Relaxed crystal structures

MgGeF6 (R-3), relaxed in r2SCAN:
{"group": "R-3", "cell": {"a": 5.01, "c": 13.119}, "sites": [["Mg", "3a", 0, 0, 0], ["Ge", "3b", 0, 0, 0.5], ["F", "18f", 0.0183, 0.4027, 0.2458]]}

MgTeF6 (R-3), relaxed in r2SCAN:
{"group": "R-3", "cell": {"a": 5.287, "c": 14.192}, "sites": [["Mg", "3a", 0, 0, 0], ["Te", "3b", 0, 0, 0.5], ["F", "18f", 0.0094, 0.3838, 0.7482]]}

MgTiF6 (R-3), relaxed in SCAN:
{"group": "R-3", "cell": {"a": 5.184, "c": 13.292}, "sites": [["Mg", "3a", 0, 0, 0], ["Ti", "3b", 0, 0, 0.5], ["F", "18f", 0.0094, 0.4172, 0.2478]]}

Mg2SnF6 (P-31m), relaxed in r2SCAN:
{"group": "P-31m", "cell": {"a": 5.255, "c": 5.095}, "sites": [["Mg", "2c", "1/3", "2/3", 0], ["Sn", "1b", 0, 0, 0.5], ["F", "6k", 0.3669, 0, 0.2109]]}

MgF2 (P42/mnm), relaxed in r2SCAN:
{"group": "P4_2/mnm", "cell": {"a": 4.622, "c": 3.046}, "sites": [["Mg", "2a", 0, 0, 0], ["F", "4f", 0.3029, 0.3029, 0]]}
